Relaxed structures from a DFT study of As on Al's site at the inversion domain boundary of the type IDB* on (10-10) in AlN (P63mc)

They can include metastable forms and reference structures, such as a clean host or a free molecule. Learned potentials proposed many of the starting structures, and made any amorphous part.

A guest at one site (Al167AsN168), relaxed in r2SCAN:
336
Lattice="9.3213 0 0 0 9.9579 0 0 0 37.7299" pbc="T T T"
N 0 3.049 0.867
N 3.106 3.049 0.867
N 6.214 3.047 0.865
Al 6.214 4.948 0.858
Al 3.108 4.95 0.861
Al 9.32 4.951 0.861
N -0.001 8.028 0.86
N 3.107 8.028 0.86
N 6.214 8.03 0.853
Al 0.001 9.927 0.871
Al 3.106 9.927 0.871
Al 6.214 9.929 0.872
N 1.553 0.561 1.775
N 4.657 0.562 1.771
N 7.771 0.562 1.771
Al 1.553 2.458 1.762
Al 4.66 2.459 1.76
Al 7.768 2.459 1.76
N 1.553 5.539 1.752
N 4.663 5.537 1.754
N 7.764 5.537 1.754
Al 1.553 7.441 1.757
Al 4.665 7.439 1.751
Al 7.763 7.439 1.751
Al 1.553 4.951 3.546
N 1.553 8.037 3.549
N 4.668 8.034 3.536
N 7.76 8.034 3.536
N 1.553 3.046 3.563
N 4.662 3.049 3.557
N 7.765 3.049 3.557
Al 4.663 4.954 3.551
Al 7.765 4.954 3.551
Al 1.553 9.934 3.578
Al 4.656 9.929 3.569
Al 7.772 9.929 3.569
Al 3.113 2.466 4.442
Al 6.214 2.451 4.443
Al 9.315 2.466 4.442
N -0.001 5.539 4.418
N 3.107 5.538 4.418
Al 3.117 7.423 4.418
Al 6.214 7.447 4.448
Al 9.311 7.423 4.418
N 0.005 0.567 4.496
N 3.101 0.567 4.496
N 6.214 0.56 4.457
N 6.214 5.543 4.451
N 6.214 3.051 6.237
N 3.135 3.207 6.242
N 9.292 3.208 6.241
Al 6.214 4.942 6.249
N 3.19 7.937 6.191
N 9.238 7.938 6.191
N 6.214 8.052 6.249
Al 0.012 5.103 6.26
Al 3.094 5.102 6.26
Al 3.11 9.813 6.275
Al 9.319 9.814 6.276
Al 6.214 9.937 6.26
As 1.552 2.38 6.906
N 4.636 0.568 7.114
N 7.792 0.568 7.114
Al 4.666 2.488 7.121
Al 7.761 2.488 7.121
N 4.688 5.523 7.133
N 7.739 5.524 7.133
N 1.553 5.638 7.122
Al 4.689 7.427 7.119
Al 7.739 7.427 7.119
Al 1.554 7.709 7.187
N 1.554 9.707 7.3
N 1.553 2.476 8.856
Al 1.553 0.484 8.979
Al 4.656 0.633 9.001
Al 7.772 0.633 9.001
N 4.667 2.557 8.99
N 7.761 2.557 8.99
Al 4.66 5.612 9.005
Al 7.768 5.612 9.005
Al 1.553 5.652 8.979
N 4.66 7.533 9.006
N 7.768 7.534 9.006
N 1.553 7.512 9.098
Al 3.108 3.125 9.822
Al 9.32 3.125 9.822
N 3.123 0.044 9.897
N 9.305 0.044 9.896
N 6.214 0.05 9.864
Al 6.214 3.142 9.864
N 0.009 5.005 9.854
N 3.097 5.005 9.854
N 6.214 5.028 9.877
Al 3.115 8.107 9.894
Al 6.214 8.116 9.867
Al 9.313 8.107 9.894
N 0.012 2.541 11.629
N 3.094 2.541 11.629
Al 0 0.642 11.673
Al 3.106 0.642 11.673
Al 6.214 0.642 11.665
N 6.214 2.539 11.656
Al 0.003 5.614 11.657
Al 3.104 5.614 11.657
Al 6.214 5.626 11.67
N 3.116 7.51 11.686
N 6.214 7.524 11.669
N 9.312 7.511 11.686
Al 1.553 3.131 12.546
Al 4.655 3.128 12.543
Al 7.772 3.128 12.543
N 1.553 0.047 12.563
N 4.662 0.054 12.563
N 7.766 0.054 12.563
N 1.553 5.027 12.555
N 4.658 5.026 12.554
N 7.77 5.026 12.554
Al 1.553 8.101 12.563
Al 4.663 8.109 12.568
Al 7.765 8.109 12.568
N 1.553 2.541 14.342
N 4.657 2.542 14.341
N 7.771 2.542 14.341
Al 4.659 5.619 14.35
Al 7.769 5.619 14.35
Al 1.553 0.64 14.354
Al 4.661 0.642 14.355
Al 7.767 0.642 14.355
Al 1.553 5.62 14.35
N 1.553 7.519 14.359
N 4.663 7.519 14.36
N 7.765 7.519 14.36
Al 0.001 3.131 15.243
Al 3.106 3.131 15.243
Al 6.214 3.131 15.239
N 0 5.03 15.247
N 3.106 5.03 15.247
N 6.214 5.03 15.245
N -0.001 0.052 15.25
N 3.107 0.052 15.25
N 6.214 0.054 15.251
Al -0.001 8.109 15.252
Al 3.107 8.109 15.252
Al 6.214 8.11 15.255
Al 0 0.643 17.043
Al 3.107 0.643 17.043
Al 6.214 0.644 17.043
N 0 2.543 17.038
N 3.106 2.543 17.038
N 6.214 2.544 17.036
Al 0 5.622 17.041
Al 3.107 5.622 17.041
Al 6.214 5.621 17.04
N 0 7.522 17.045
N 3.107 7.522 17.045
N 6.214 7.521 17.046
N 1.553 0.055 17.939
N 4.66 0.055 17.94
N 7.767 0.055 17.94
Al 1.553 3.133 17.936
Al 4.66 3.134 17.935
Al 7.767 3.134 17.935
N 1.553 5.033 17.938
N 4.66 5.033 17.937
N 7.767 5.033 17.937
Al 1.553 8.112 17.94
Al 4.66 8.112 17.94
Al 7.768 8.112 17.94
Al 1.553 0.645 19.733
Al 4.66 0.645 19.733
Al 7.767 0.645 19.733
N 1.553 2.545 19.731
N 4.66 2.545 19.73
N 7.767 2.545 19.73
Al 1.553 5.624 19.732
Al 4.66 5.624 19.731
Al 7.767 5.624 19.731
N 1.553 7.524 19.734
N 4.66 7.524 19.734
N 7.768 7.524 19.734
N 0 0.057 20.629
N 3.107 0.057 20.629
N 6.214 0.057 20.629
Al 0 3.136 20.626
Al 3.107 3.136 20.626
Al 6.214 3.136 20.626
N 0 5.035 20.628
N 3.107 5.035 20.628
N 6.214 5.035 20.628
Al 0 8.115 20.629
Al 3.107 8.115 20.629
Al 6.214 8.115 20.629
Al 0 0.646 22.424
Al 3.107 0.646 22.424
Al 6.214 0.646 22.424
N 0 2.547 22.421
N 3.107 2.547 22.421
N 6.214 2.547 22.421
Al 0 5.625 22.423
Al 3.107 5.625 22.423
Al 6.214 5.625 22.423
N 0 7.526 22.423
N 3.107 7.526 22.423
N 6.214 7.526 22.423
N 1.553 0.059 23.319
N 4.66 0.059 23.319
N 7.767 0.059 23.319
Al 1.553 3.14 23.313
Al 4.66 3.14 23.313
Al 7.767 3.14 23.313
N 1.553 5.038 23.318
N 4.66 5.038 23.319
N 7.767 5.038 23.319
Al 1.553 8.119 23.314
Al 4.66 8.119 23.314
Al 7.767 8.119 23.314
Al 1.553 0.652 25.119
Al 4.66 0.652 25.119
Al 7.767 0.652 25.119
N 1.553 2.542 25.109
N 4.66 2.542 25.109
N 7.767 2.542 25.109
Al 1.553 5.631 25.119
Al 4.66 5.631 25.119
Al 7.767 5.631 25.119
N 1.553 7.521 25.11
N 4.66 7.521 25.11
N 7.767 7.521 25.11
N 0 0.07 25.983
N 3.107 0.07 25.983
N 6.214 0.07 25.983
Al 0 3.128 25.978
Al 3.107 3.128 25.978
Al 6.214 3.128 25.978
N 0 5.049 25.983
N 3.107 5.049 25.983
N 6.214 5.049 25.983
Al 0 8.107 25.978
Al 3.107 8.107 25.978
Al 6.214 8.107 25.978
N 0 3.031 27.858
N 3.107 3.031 27.858
N 6.214 3.031 27.858
Al 0 4.952 27.863
Al 3.107 4.952 27.863
Al 6.214 4.952 27.863
N 0 8.01 27.858
N 3.107 8.01 27.858
N 6.214 8.01 27.858
Al 0 9.931 27.864
Al 3.107 9.931 27.864
Al 6.214 9.931 27.864
N 1.553 0.559 28.732
N 4.66 0.559 28.732
N 7.767 0.559 28.732
Al 1.553 2.449 28.722
Al 4.66 2.449 28.722
Al 7.767 2.449 28.722
N 1.553 5.538 28.731
N 4.66 5.538 28.731
N 7.767 5.538 28.731
Al 1.553 7.428 28.722
Al 4.66 7.428 28.722
Al 7.767 7.428 28.722
N 1.553 3.042 30.523
N 4.66 3.042 30.523
N 7.767 3.042 30.523
Al 1.553 4.94 30.527
Al 4.66 4.94 30.528
Al 7.767 4.94 30.528
N 1.553 8.021 30.522
N 4.66 8.021 30.522
N 7.767 8.021 30.522
Al 1.553 9.919 30.529
Al 4.66 9.919 30.529
Al 7.767 9.919 30.529
N 0 0.554 31.42
N 3.107 0.554 31.42
N 6.214 0.554 31.42
Al 0 2.455 31.418
Al 3.107 2.455 31.418
Al 6.214 2.455 31.418
N 0 5.533 31.418
N 3.107 5.533 31.418
N 6.214 5.533 31.418
Al 0 7.434 31.417
Al 3.107 7.434 31.417
Al 6.214 7.434 31.417
N 0 3.044 33.213
N 3.107 3.044 33.213
N 6.214 3.044 33.214
Al 0 4.944 33.213
Al 3.107 4.944 33.213
Al 6.214 4.944 33.213
N 0 8.024 33.212
N 3.107 8.024 33.212
N 6.214 8.024 33.212
Al 0 9.923 33.215
Al 3.107 9.923 33.215
Al 6.214 9.923 33.215
N 1.553 0.556 34.112
N 4.66 0.556 34.112
N 7.768 0.556 34.112
Al 1.553 2.456 34.11
Al 4.66 2.456 34.11
Al 7.768 2.456 34.11
N 1.553 5.535 34.108
N 4.66 5.535 34.107
N 7.768 5.535 34.107
Al 1.553 7.435 34.108
Al 4.66 7.435 34.107
Al 7.768 7.435 34.107
N 1.553 3.047 35.905
N 4.66 3.046 35.904
N 7.768 3.046 35.904
Al 1.553 4.947 35.902
Al 4.66 4.946 35.901
Al 7.768 4.946 35.901
N 1.553 8.026 35.901
N 4.66 8.026 35.9
N 7.768 8.026 35.9
Al 1.553 9.926 35.906
Al 4.66 9.926 35.907
Al 7.768 9.926 35.907
N 0 0.558 36.805
N 3.106 0.558 36.805
N 6.214 0.558 36.805
Al 0 2.458 36.802
Al 3.106 2.458 36.802
Al 6.214 2.457 36.8
N -0.001 5.537 36.797
N 3.107 5.537 36.797
N 6.214 5.537 36.795
Al 0 7.437 36.797
Al 3.107 7.437 36.797
Al 6.214 7.437 36.794

A guest at one site (Al167AsN168), relaxed in r2SCAN:
336
Lattice="9.3213 0 0 0 9.9579 0 0 0 37.7299" pbc="T T T"
N 3.107 3.054 0.839
N 6.213 3.055 0.826
N 9.319 3.054 0.839
Al 3.107 4.954 0.845
Al 6.213 4.955 0.842
Al 9.319 4.954 0.845
Al 3.106 9.932 0.847
Al 6.213 9.93 0.846
Al 9.32 9.932 0.847
N 3.106 8.033 0.851
N 6.213 8.032 0.85
N 9.32 8.033 0.851
N 1.552 0.567 1.742
N 4.661 0.562 1.743
N 7.765 0.562 1.743
Al 1.552 2.467 1.729
Al 4.667 2.463 1.723
Al 7.759 2.463 1.722
N 1.552 5.544 1.74
N 4.661 5.546 1.74
N 7.765 5.546 1.74
Al 1.552 7.443 1.745
Al 4.66 7.444 1.747
Al 7.766 7.444 1.747
N 1.552 3.059 3.523
N 4.674 3.056 3.504
N 7.752 3.056 3.504
Al 1.552 4.964 3.536
Al 4.662 4.957 3.532
Al 7.764 4.957 3.532
N 1.552 8.038 3.54
N 4.662 8.036 3.545
N 7.764 8.036 3.545
Al 1.552 9.933 3.534
Al 4.665 9.934 3.54
Al 7.761 9.934 3.54
N 0.001 0.56 4.432
N 3.104 0.56 4.433
N 6.213 0.568 4.444
Al 3.123 2.451 4.373
Al 6.213 2.469 4.429
Al 9.303 2.451 4.373
N 6.213 5.54 4.437
N 3.109 5.562 4.424
N 9.317 5.562 4.424
Al 6.213 7.438 4.44
Al 0 7.459 4.439
Al 3.104 7.459 4.439
N 3.226 3.065 6.121
N 9.199 3.065 6.12
Al 3.11 0.012 6.245
Al 9.316 0.013 6.245
N 6.213 3.062 6.236
Al 3.127 4.963 6.211
Al 6.213 4.951 6.241
Al 9.298 4.963 6.211
N 6.213 8.036 6.239
N 0.01 8.073 6.248
N 3.095 8.073 6.248
Al 6.213 9.923 6.243
N 4.665 0.548 7.119
N 7.761 0.548 7.119
N 1.552 0.681 7.147
Al 4.685 2.461 7.113
Al 7.74 2.461 7.113
N 1.552 5.535 7.077
N 4.659 5.538 7.104
N 7.767 5.538 7.104
Al 1.552 7.444 7.109
Al 4.656 7.459 7.118
Al 7.769 7.459 7.118
As 1.552 2.677 7.222
Al 4.656 0.625 9.007
Al 7.77 0.625 9.007
N 4.649 2.55 9.002
N 7.778 2.55 9.002
Al 1.552 5.597 8.986
Al 4.659 5.601 8.993
Al 7.767 5.601 8.993
N 1.552 7.523 8.991
N 4.665 7.519 8.996
N 7.761 7.519 8.996
Al 1.552 0.598 9.095
N 1.553 2.383 9.409
N 6.213 0.044 9.872
Al 6.213 3.125 9.873
N 0.001 5.008 9.867
N 3.104 5.008 9.867
N 6.213 5.015 9.866
Al 3.115 8.085 9.873
Al 6.213 8.11 9.866
Al 9.311 8.085 9.873
N 3.134 9.956 9.888
N 9.292 9.956 9.888
Al 3.127 3.112 9.962
Al 9.3 3.112 9.961
Al 3.112 0.638 11.683
Al 6.213 0.634 11.678
Al 9.314 0.638 11.682
N 6.213 2.534 11.676
Al -0.001 5.606 11.676
Al 3.106 5.606 11.676
Al 6.213 5.618 11.669
N 3.106 7.5 11.671
N 6.213 7.513 11.663
N 9.32 7.5 11.671
N 3.146 2.532 11.751
N 9.281 2.532 11.751
N 1.552 0.042 12.565
N 4.664 0.037 12.574
N 7.762 0.037 12.574
Al 1.553 3.109 12.585
Al 4.682 3.127 12.605
Al 7.745 3.127 12.604
N 1.552 5.013 12.566
N 4.666 5.027 12.569
N 7.76 5.027 12.569
Al 1.552 8.097 12.563
Al 4.66 8.097 12.566
Al 7.766 8.097 12.566
Al 1.552 0.634 14.363
Al 4.662 0.633 14.367
Al 7.764 0.633 14.367
N 1.552 2.531 14.381
N 4.671 2.533 14.39
N 7.756 2.533 14.39
Al 1.552 5.611 14.36
Al 4.661 5.617 14.364
Al 7.765 5.617 14.364
N 1.552 7.512 14.359
N 4.66 7.514 14.362
N 7.766 7.514 14.362
N 3.106 0.045 15.259
N 6.213 0.043 15.265
N 9.32 0.045 15.259
Al 3.108 3.123 15.266
Al 6.213 3.127 15.284
Al 9.319 3.123 15.266
N 3.107 5.024 15.257
N 6.213 5.027 15.263
N 9.32 5.024 15.257
Al -0.001 8.103 15.256
Al 3.106 8.103 15.256
Al 6.213 8.104 15.259
Al 3.106 0.638 17.052
Al 6.213 0.637 17.056
Al 9.32 0.638 17.052
N 3.106 2.537 17.059
N 6.213 2.536 17.07
N 9.32 2.537 17.059
Al 3.106 5.617 17.05
Al 6.213 5.619 17.054
Al 9.32 5.617 17.05
N 3.106 7.516 17.05
N 6.213 7.517 17.053
N 9.32 7.516 17.05
N 1.552 0.048 17.947
N 4.658 0.048 17.949
N 7.768 0.048 17.949
Al 1.552 3.128 17.95
N 1.552 5.028 17.946
N 4.659 5.028 17.948
N 7.767 5.028 17.948
Al 1.552 8.107 17.945
Al 4.659 8.107 17.946
Al 7.767 8.107 17.946
Al 4.658 3.129 17.954
Al 7.768 3.129 17.954
Al 1.552 0.641 19.739
Al 4.659 0.641 19.74
Al 7.767 0.641 19.74
N 1.552 2.541 19.743
N 4.659 2.541 19.745
N 7.767 2.541 19.745
Al 1.552 5.62 19.738
Al 4.659 5.621 19.74
Al 7.767 5.621 19.74
N 1.552 7.52 19.739
N 4.659 7.52 19.74
N 7.767 7.52 19.74
N -0.001 0.052 20.635
N 3.105 0.052 20.635
N 6.213 0.053 20.635
Al 0 3.133 20.636
Al 3.105 3.133 20.636
Al 6.213 3.132 20.636
N -0.001 5.032 20.635
N 3.106 5.032 20.635
N 6.213 5.032 20.634
Al -0.001 8.111 20.633
Al 3.106 8.111 20.633
Al 6.213 8.111 20.632
Al 3.106 0.644 22.427
Al 6.213 0.644 22.427
Al 9.32 0.644 22.427
N -0.001 2.544 22.429
N 3.106 2.544 22.429
N 6.213 2.544 22.429
Al 3.106 5.623 22.427
Al 6.213 5.623 22.427
Al 9.32 5.623 22.427
N 3.106 7.523 22.427
N 6.213 7.523 22.427
N 9.32 7.523 22.427
N 1.552 0.056 23.321
N 4.659 0.056 23.321
N 7.767 0.056 23.321
Al 1.552 3.139 23.316
Al 4.659 3.139 23.316
Al 7.767 3.139 23.316
N 1.552 5.036 23.321
N 4.659 5.036 23.321
N 7.767 5.036 23.321
Al 1.552 8.118 23.315
Al 4.659 8.118 23.315
Al 7.767 8.118 23.315
Al 1.552 0.652 25.119
Al 4.659 0.652 25.119
Al 7.767 0.652 25.119
N 1.552 2.541 25.112
N 4.659 2.541 25.111
N 7.767 2.541 25.111
Al 1.552 5.631 25.119
Al 4.659 5.631 25.119
Al 7.767 5.631 25.119
N 1.552 7.52 25.111
N 4.659 7.52 25.111
N 7.767 7.52 25.111
N 3.106 0.069 25.981
N 6.213 0.069 25.981
N 9.32 0.069 25.981
Al 3.106 3.128 25.976
Al 6.213 3.128 25.976
Al 9.32 3.128 25.976
N 3.106 5.048 25.981
N 6.213 5.048 25.981
N 9.32 5.048 25.981
Al 3.106 8.107 25.976
Al 6.213 8.107 25.976
Al 9.32 8.107 25.976
N 3.106 3.032 27.856
N 6.213 3.032 27.855
N 9.32 3.032 27.856
Al 3.106 4.952 27.859
Al 6.213 4.952 27.859
Al 9.32 4.952 27.859
N 3.106 8.011 27.856
N 6.213 8.011 27.856
N 9.32 8.011 27.856
Al 3.106 9.931 27.859
Al 6.213 9.931 27.859
Al 9.32 9.931 27.859
N 1.552 0.56 28.726
N 4.659 0.56 28.726
N 7.767 0.56 28.726
Al 1.552 2.449 28.716
Al 4.659 2.449 28.716
Al 7.767 2.449 28.716
N 1.552 5.539 28.726
N 4.659 5.539 28.726
N 7.767 5.539 28.726
Al 1.552 7.428 28.717
Al 4.659 7.428 28.717
Al 7.767 7.428 28.717
N 1.552 3.044 30.515
N 4.659 3.044 30.515
N 7.767 3.044 30.515
Al 1.552 4.941 30.52
Al 4.659 4.941 30.52
Al 7.767 4.941 30.52
N 1.552 8.023 30.516
N 4.659 8.023 30.516
N 7.767 8.023 30.516
Al 1.552 9.92 30.52
Al 4.659 9.92 30.52
Al 7.767 9.92 30.52
N 3.106 0.556 31.409
N 6.213 0.556 31.409
N 9.32 0.556 31.409
Al 3.106 2.457 31.407
Al 6.213 2.457 31.407
Al 9.32 2.457 31.407
N 3.106 5.535 31.409
N 6.213 5.535 31.409
N 9.32 5.535 31.409
Al 3.106 7.436 31.409
Al 6.213 7.436 31.409
Al 9.32 7.436 31.409
N -0.001 3.048 33.2
N 3.105 3.048 33.2
N 6.213 3.047 33.2
Al 3.106 4.947 33.201
Al 6.213 4.947 33.201
Al 9.32 4.947 33.201
N 3.106 8.026 33.203
N 6.213 8.026 33.203
N 9.32 8.026 33.203
Al 3.106 9.925 33.202
Al 6.213 9.925 33.202
Al 9.32 9.925 33.202
N 1.552 0.559 34.097
N 4.659 0.559 34.096
N 7.767 0.559 34.096
Al 1.552 2.459 34.094
Al 4.659 2.458 34.092
Al 7.767 2.458 34.092
N 1.552 5.538 34.096
N 4.659 5.538 34.095
N 7.767 5.538 34.095
Al 1.552 7.438 34.098
Al 4.659 7.438 34.097
Al 7.767 7.438 34.097
N 1.552 3.051 35.886
N 4.658 3.051 35.883
N 7.768 3.051 35.883
Al 1.552 4.951 35.888
Al 4.659 4.951 35.887
Al 7.767 4.951 35.887
N 1.552 8.029 35.891
N 4.659 8.029 35.891
N 7.767 8.029 35.891
Al 1.552 9.929 35.889
Al 4.659 9.928 35.888
Al 7.767 9.928 35.888
N 3.106 0.562 36.784
N 6.213 0.561 36.783
N 9.32 0.562 36.784
Al 3.106 2.462 36.778
Al 6.213 2.461 36.771
Al 9.32 2.462 36.778
N 3.106 5.542 36.783
N 6.213 5.542 36.781
N 9.32 5.542 36.783
Al 3.106 7.441 36.786
Al 6.213 7.441 36.785
Al 9.32 7.441 36.786

A guest at one site (Al167AsN168), relaxed in r2SCAN:
336
Lattice="9.3213 0 0 0 9.9579 0 0 0 37.7299" pbc="T T T"
N 3.113 3.06 0.843
N 6.21 3.06 0.843
N 3.117 8.026 0.844
N 6.206 8.026 0.844
Al 0.001 9.948 0.835
Al 3.134 9.926 0.806
Al 6.189 9.926 0.806
N 0.001 3.054 0.853
Al 0.001 4.955 0.855
Al 3.108 4.955 0.851
Al 6.214 4.955 0.851
N 0.001 8.043 0.85
N 1.604 0.561 1.656
N 4.661 0.564 1.742
N 7.718 0.561 1.656
Al 1.56 2.456 1.741
Al 4.661 2.467 1.743
Al 7.763 2.456 1.741
N 1.555 5.558 1.747
N 7.767 5.558 1.747
Al 4.661 7.438 1.749
Al 1.555 7.453 1.739
Al 7.767 7.453 1.739
N 4.661 5.54 1.76
Al 1.566 9.951 3.449
Al 7.757 9.951 3.449
N 1.591 3.099 3.526
N 7.731 3.099 3.526
Al 1.568 4.973 3.54
Al 7.754 4.973 3.54
N 1.553 8.036 3.55
N 4.661 8.035 3.55
N 7.769 8.036 3.55
Al 4.661 9.937 3.538
N 4.661 3.045 3.552
Al 4.661 4.948 3.552
N 0.001 0.732 3.963
Al 0.001 2.497 4.344
N 3.095 0.553 4.447
N 6.227 0.553 4.447
Al 3.102 2.457 4.433
Al 6.221 2.457 4.433
Al 0.001 7.427 4.428
Al 3.108 7.441 4.439
Al 6.215 7.441 4.439
N 0.001 5.532 4.454
N 3.114 5.546 4.462
N 6.208 5.546 4.462
N 0.001 3.002 6.223
N 3.109 3.03 6.248
N 6.214 3.03 6.248
Al 0.001 4.916 6.249
As 0.001 9.911 6.245
Al 3.122 9.903 6.243
Al 6.201 9.903 6.243
Al 3.114 4.922 6.25
Al 6.208 4.922 6.25
N 0.001 7.903 6.306
N 3.102 8.016 6.251
N 6.22 8.016 6.251
N 4.661 0.525 7.127
Al 4.661 2.445 7.117
Al 1.558 2.47 7.132
Al 7.765 2.47 7.132
N 1.561 5.471 7.142
N 4.661 5.51 7.13
N 7.761 5.471 7.142
Al 1.584 7.383 7.144
Al 4.661 7.43 7.118
Al 7.739 7.383 7.144
N 1.616 0.521 7.225
N 7.707 0.521 7.225
Al 4.661 0.625 9.014
N 4.661 2.545 9.003
N 1.552 2.564 9.021
N 7.771 2.564 9.021
Al 1.556 5.59 9.025
Al 4.661 5.61 9.01
Al 7.766 5.59 9.025
N 1.56 7.514 9.016
N 4.661 7.532 9.003
N 7.763 7.514 9.016
Al 1.566 0.65 9.082
Al 7.756 0.65 9.082
N 0.001 0.043 9.905
N 3.119 0.042 9.911
N 6.203 0.042 9.911
Al 0.001 3.141 9.891
Al 3.116 3.136 9.88
Al 6.207 3.136 9.88
N 0.001 5.024 9.896
N 3.115 5.022 9.89
N 6.208 5.022 9.89
Al 0.001 8.104 9.873
Al 3.11 8.109 9.88
Al 6.212 8.109 9.88
Al 0.001 0.642 11.702
Al 3.115 0.645 11.701
Al 6.207 0.645 11.7
N 0.001 2.54 11.684
N 3.11 2.542 11.68
N 6.213 2.542 11.68
Al 0.001 5.627 11.689
Al 3.11 5.624 11.686
Al 6.213 5.624 11.686
N 0.001 7.523 11.678
N 3.109 7.52 11.68
N 6.213 7.52 11.68
N 1.557 0.052 12.581
N 4.661 0.051 12.59
N 7.766 0.052 12.581
Al 1.556 3.132 12.576
Al 4.661 3.133 12.577
Al 7.767 3.132 12.576
N 1.555 5.032 12.574
N 4.661 5.032 12.577
N 7.767 5.032 12.574
Al 1.555 8.109 12.574
Al 4.661 8.108 12.577
Al 7.767 8.109 12.574
Al 1.555 0.644 14.374
Al 4.661 0.644 14.379
Al 7.767 0.644 14.374
N 1.555 2.544 14.368
N 4.661 2.544 14.37
N 7.768 2.544 14.368
Al 1.555 5.623 14.369
Al 4.661 5.623 14.371
Al 7.768 5.623 14.369
N 1.554 7.522 14.367
N 4.661 7.521 14.37
N 7.768 7.522 14.367
N 0.001 0.054 15.264
N 3.107 0.054 15.267
N 6.215 0.054 15.267
Al 0.001 3.134 15.263
Al 3.108 3.134 15.265
Al 6.215 3.134 15.265
N 0.001 5.033 15.261
N 3.107 5.033 15.262
N 6.215 5.033 15.262
Al 0.001 8.112 15.263
Al 3.107 8.112 15.264
Al 6.215 8.112 15.264
Al 0.001 0.646 17.057
Al 3.107 0.646 17.059
Al 6.215 0.646 17.059
N 0.001 2.545 17.054
N 3.108 2.545 17.056
N 6.215 2.545 17.056
Al 0.001 5.625 17.055
Al 3.107 5.625 17.056
Al 6.215 5.625 17.056
N 0.001 7.524 17.054
N 3.107 7.524 17.055
N 6.215 7.524 17.055
N 1.554 0.056 17.95
N 7.769 0.056 17.95
N 1.554 5.035 17.948
N 4.661 5.035 17.948
N 7.769 5.035 17.948
N 4.661 0.056 17.95
Al 1.554 3.136 17.951
Al 4.661 3.136 17.951
Al 7.769 3.136 17.951
Al 1.554 8.115 17.95
Al 4.661 8.115 17.95
Al 7.769 8.115 17.95
Al 1.554 0.647 19.743
Al 4.661 0.647 19.743
Al 7.769 0.647 19.743
N 1.554 2.547 19.741
N 4.661 2.547 19.741
N 7.768 2.547 19.741
Al 1.554 5.626 19.742
Al 4.661 5.626 19.742
Al 7.768 5.626 19.742
N 1.554 7.526 19.741
N 4.661 7.526 19.741
N 7.768 7.526 19.741
N 0.001 0.058 20.635
N 3.108 0.058 20.635
N 6.215 0.058 20.635
Al 0.001 3.138 20.636
Al 3.108 3.138 20.636
Al 6.215 3.138 20.636
N 0.001 5.037 20.634
N 3.108 5.037 20.634
N 6.215 5.037 20.634
Al 0.001 8.117 20.636
Al 3.108 8.117 20.636
Al 6.215 8.117 20.636
Al 0.001 0.648 22.429
Al 3.108 0.648 22.429
Al 6.215 0.648 22.429
N 0.001 2.548 22.427
N 3.108 2.548 22.427
N 6.215 2.548 22.427
Al 0.001 5.627 22.429
Al 3.108 5.627 22.429
Al 6.215 5.627 22.429
N 0.001 7.527 22.427
N 3.108 7.527 22.427
N 6.215 7.527 22.427
N 1.554 0.06 23.32
N 4.661 0.06 23.32
N 7.768 0.06 23.32
Al 1.554 3.142 23.317
Al 4.661 3.142 23.317
Al 7.768 3.142 23.317
N 1.554 5.039 23.32
N 4.661 5.039 23.32
N 7.768 5.039 23.32
Al 1.554 8.121 23.317
Al 4.661 8.121 23.317
Al 7.768 8.121 23.317
Al 1.554 0.654 25.12
Al 4.661 0.654 25.12
Al 7.768 0.654 25.12
N 1.554 2.543 25.109
N 4.661 2.543 25.11
N 7.768 2.543 25.109
Al 1.554 5.633 25.12
Al 4.661 5.633 25.12
Al 7.768 5.633 25.12
N 1.554 7.522 25.109
N 4.661 7.522 25.109
N 7.768 7.522 25.109
N 0.001 0.07 25.978
N 3.108 0.07 25.979
N 6.215 0.07 25.979
Al 0.001 3.13 25.977
Al 3.108 3.13 25.977
Al 6.215 3.13 25.977
N 0.001 5.05 25.98
N 3.108 5.05 25.98
N 6.215 5.05 25.98
Al 0.001 8.108 25.976
Al 3.108 8.108 25.976
Al 6.215 8.108 25.976
N 0.001 3.033 27.853
N 3.108 3.033 27.854
N 6.215 3.033 27.854
Al 0.001 4.953 27.86
Al 3.108 4.953 27.86
Al 6.215 4.953 27.86
N 0.001 8.012 27.853
N 3.108 8.012 27.853
N 6.215 8.012 27.853
Al 0.001 9.932 27.858
Al 3.108 9.932 27.859
Al 6.215 9.932 27.859
N 1.554 0.561 28.721
N 4.661 0.561 28.722
N 7.769 0.561 28.721
Al 1.554 2.451 28.716
Al 4.661 2.451 28.716
Al 7.769 2.451 28.716
N 1.554 5.54 28.724
N 4.661 5.54 28.724
N 7.768 5.54 28.724
Al 1.554 7.429 28.716
Al 4.661 7.429 28.716
Al 7.769 7.429 28.716
N 1.553 3.046 30.513
N 4.661 3.045 30.513
N 7.769 3.046 30.513
Al 1.554 4.942 30.521
Al 4.661 4.942 30.521
Al 7.769 4.942 30.521
N 1.553 8.024 30.513
N 4.661 8.024 30.513
N 7.769 8.024 30.513
Al 1.553 9.921 30.517
Al 4.661 9.921 30.517
Al 7.769 9.921 30.517
N 0.001 0.557 31.404
N 3.107 0.557 31.401
N 6.216 0.557 31.401
Al 0.001 2.458 31.408
Al 3.107 2.458 31.407
Al 6.215 2.458 31.407
N 0.001 5.536 31.409
N 3.107 5.536 31.408
N 6.215 5.536 31.408
Al 0.001 7.437 31.409
Al 3.107 7.436 31.407
Al 6.215 7.436 31.407
N 0.001 3.049 33.2
N 3.106 3.049 33.198
N 6.216 3.049 33.198
Al 0.001 4.948 33.204
Al 3.107 4.948 33.203
Al 6.216 4.948 33.203
N 0.001 8.027 33.201
N 3.107 8.027 33.198
N 6.216 8.027 33.198
Al 0.001 9.927 33.199
Al 3.106 9.926 33.194
Al 6.217 9.926 33.194
N 1.554 0.56 34.087
N 4.661 0.561 34.074
N 7.768 0.56 34.087
Al 1.554 2.46 34.096
Al 4.661 2.461 34.091
Al 7.768 2.46 34.096
N 1.554 5.539 34.098
N 4.661 5.538 34.094
N 7.768 5.539 34.098
Al 1.554 7.439 34.097
Al 4.661 7.436 34.091
Al 7.769 7.439 34.097
N 1.554 3.052 35.888
N 4.661 3.054 35.881
N 7.768 3.052 35.888
Al 1.554 4.951 35.893
Al 4.661 4.95 35.888
Al 7.769 4.951 35.893
N 1.555 8.031 35.889
N 4.661 8.027 35.881
N 7.768 8.031 35.889
Al 1.555 9.932 35.881
Al 4.661 9.927 35.859
Al 7.767 9.932 35.881
N 0.001 0.566 36.766
N 3.121 0.564 36.752
N 6.201 0.564 36.752
Al 0.001 2.463 36.786
Al 3.111 2.464 36.781
Al 6.211 2.464 36.781
N 0.001 5.543 36.79
N 3.109 5.541 36.786
N 6.213 5.541 36.786
Al 0.001 7.445 36.788
Al 3.11 7.438 36.781
Al 6.213 7.438 36.781
